Relaxed surfaces of Te5Sr6Sb2Mg2 (R-3m)

Miller indices refer to the conventional cell with roughly a = 4.7 Å, c = 81.2 Å. A slab's termination, or an adsorbate's site, needn't be the most stable one. Unless it was free, the lattice is the bulk crystal's, which may come from another functional.

A (1 0 -1 13) slab (6 Mg, 6 Sb, 18 Sr and 15 Te atoms), relaxed in r2SCAN+rVV10:
45
Lattice="4.7123 0 0 -2.3562 32.3273 0 0 0 24.4625" pbc="T T F"
Mg 0 12.231 8.096
Sb 2.356 13.698 8.275
Te 2.356 18.479 8.426
Sr 0 16.16 8.475
Te 2.356 23.165 8.627
Sr 0 20.823 8.676
Sr 0 25.51 8.829
Te 2.356 27.861 8.778
Te 0 0.234 8.929
Sr 0 30.207 8.978
Sr 2.356 2.58 9.131
Te 0 4.936 9.082
Sb 0 9.701 9.219
Sr 2.356 7.279 9.261
Mg 2.356 11.152 9.961
Mg 2.356 14.37 11.08
Sb 0 15.873 11.753
Sr 2.356 18.297 11.807
Te 0 20.667 11.93
Sr 2.356 23.025 12.007
Te 0 25.385 12.08
Sr 2.356 27.74 12.156
Te 0 30.095 12.231
Sr 0 0.122 12.307
Te 2.356 2.477 12.383
Sr 0 4.837 12.456
Te 2.356 7.196 12.532
Sr 0 9.565 12.655
Sb 2.356 11.989 12.709
Mg 0 13.492 13.383
Mg 0 16.711 14.501
Sb 2.356 18.161 15.243
Sr 0 20.584 15.202
Sr 0 25.282 15.332
Te 2.356 22.927 15.381
Te 2.356 27.628 15.533
Sr 0 29.982 15.485
Sr 2.356 2.353 15.634
Te 0 0.001 15.685
Te 0 4.698 15.836
Sr 2.356 7.039 15.786
Te 0 9.383 16.037
Sr 2.356 11.703 15.988
Sb 0 14.164 16.187
Mg 2.356 15.632 16.367

A (1 0 -1 16) slab (8 Mg, 8 Sb, 24 Sr and 20 Te atoms), relaxed in r2SCAN+rVV10:
60
Lattice="4.7123 0 0 0 34.7282 0 0 0 26.8005" pbc="T T F"
Sb 0 8.951 7.611
Sr 2.356 6.569 7.891
Te 0 4.195 7.953
Mg 2.356 10.217 8.211
Sr 2.356 1.893 8.259
Te 0 34.263 8.27
Te 0 29.596 8.591
Sr 2.356 31.953 8.586
Te 0 24.93 8.927
Sr 2.356 27.294 8.914
Te 0 20.283 9.223
Sr 2.356 22.647 9.24
Mg 2.356 14.11 9.386
Sb 0 15.559 9.481
Sr 2.356 18.022 9.471
Sb 2.356 11.678 10.742
Sr 0 9.115 10.953
Te 2.356 6.808 11.216
Sr 0 4.459 11.277
Mg 0 13.174 11.347
Te 2.356 2.122 11.529
Sr 0 34.507 11.616
Te 2.356 32.167 11.848
Sr 0 29.828 11.948
Mg 0 16.446 12.233
Te 2.356 27.481 12.17
Sr 0 25.153 12.287
Te 2.356 22.765 12.509
Sr 0 20.445 12.59
Sb 2.356 17.994 12.777
Sb 0 14.177 14.024
Sr 2.356 11.725 14.21
Te 0 9.405 14.292
Sr 2.356 7.018 14.513
Te 0 4.689 14.63
Mg 2.356 15.724 14.568
Sr 2.356 2.343 14.852
Te 0 0.003 14.953
Sr 2.356 32.392 15.185
Te 0 30.048 15.272
Mg 2.356 18.996 15.453
Sr 2.356 27.711 15.523
Te 0 25.362 15.584
Sr 2.356 23.055 15.847
Sb 0 20.492 16.058
Sr 0 14.148 17.329
Sb 2.356 16.611 17.319
Mg 0 18.061 17.414
Sr 0 9.523 17.561
Te 2.356 11.888 17.577
Sr 0 4.876 17.886
Te 2.356 7.241 17.874
Sr 0 0.218 18.215
Te 2.356 2.574 18.209
Sr 0 30.277 18.541
Te 2.356 32.636 18.53
Mg 0 21.953 18.59
Te 2.356 27.975 18.847
Sr 0 25.602 18.909
Sb 2.356 23.219 19.19

A (1 0 -1 10) slab (12 Mg, 12 Sb, 36 Sr and 30 Te atoms), relaxed in r2SCAN+rVV10:
90
Lattice="9.4247 0 0 0 30.2881 0 0 0 26.3387" pbc="T T F"
Te 9.421 0.377 7.538
Sr 2.129 2.591 8.16
Sr 7.294 2.592 8.186
Te 4.71 4.671 8.316
Te 0.003 4.944 8.445
Sr 7.027 7.111 8.856
Mg 0.001 16.663 8.866
Mg 4.712 16.657 8.862
Sr 2.398 7.088 8.975
Te 0.004 9.371 9.096
Te 4.709 9.39 9.101
Sb 2.358 18.092 9.205
Sb 7.067 18.091 9.204
Sr 2.344 11.675 9.535
Sr 7.08 11.672 9.537
Sb 0 14.046 9.741
Sb 4.712 14.038 9.738
Sr -0.001 20.501 9.661
Sr 4.713 20.504 9.661
Te 2.351 22.797 9.856
Te 7.074 22.798 9.859
Sr 0.003 25.108 10.333
Sr 4.71 25.079 10.347
Mg 2.358 15.404 10.629
Mg 7.066 15.403 10.628
Te 2.385 27.4 10.592
Te 7.041 27.393 10.577
Sr 9.42 29.719 10.651
Sr 4.721 29.632 11.103
Te 2.398 1.794 11.305
Te 7.029 1.798 11.323
Sr 0.013 4.174 11.739
Sr 4.704 4.163 11.682
Te 7.06 6.502 12.039
Mg 2.356 18.452 12.069
Mg 7.069 18.452 12.068
Te 2.366 6.475 12.19
Sr 0.015 8.847 12.438
Sr 4.697 8.855 12.458
Te 2.354 11.188 12.772
Te 7.07 11.183 12.761
Sb 0 19.868 12.891
Sb 4.713 19.868 12.89
Sr 4.714 13.518 13.139
Sr 9.423 13.52 13.142
Sr 2.358 22.267 13.197
Sr 7.067 22.269 13.199
Sb 2.357 15.919 13.448
Sb 7.068 15.919 13.448
Te 0.002 24.599 13.566
Te 4.711 24.604 13.578
Sr 2.341 26.94 13.901
Sr 7.084 26.932 13.881
Te 9.415 29.312 14.149
Mg 0 17.335 14.27
Mg 4.712 17.334 14.27
Te 4.721 29.284 14.3
Sr 2.344 1.325 14.6
Sr 7.077 1.335 14.657
Te 4.752 3.701 15.015
Te 9.383 3.705 15.033
Sr 7.06 6.155 15.236
Sr 2.361 6.068 15.687
Te 9.396 8.387 15.747
Mg 4.715 20.384 15.711
Mg 9.423 20.383 15.71
Te 4.74 8.394 15.762
Sr 2.353 10.679 16.006
Sr 7.07 10.708 15.992
Te 0.005 12.99 16.482
Te 4.707 12.989 16.48
Sb 2.356 21.741 16.597
Sb 7.069 21.749 16.601
Sr 2.357 15.286 16.677
Sr 7.067 15.283 16.677
Sr 0.012 24.112 16.803
Sr 4.701 24.115 16.802
Sb 4.714 17.695 17.135
Sb 9.423 17.694 17.134
Te 2.352 26.416 17.243
Te 7.072 26.397 17.238
Sr 9.383 28.699 17.363
Mg 2.356 19.124 17.473
Mg 7.069 19.13 17.476
Sr 4.753 28.676 17.483
Te 2.353 0.554 17.893
Te 7.07 0.828 18.023
Sr 0.227 2.908 18.179
Sr 4.486 2.907 18.153
Te 2.36 5.122 18.801
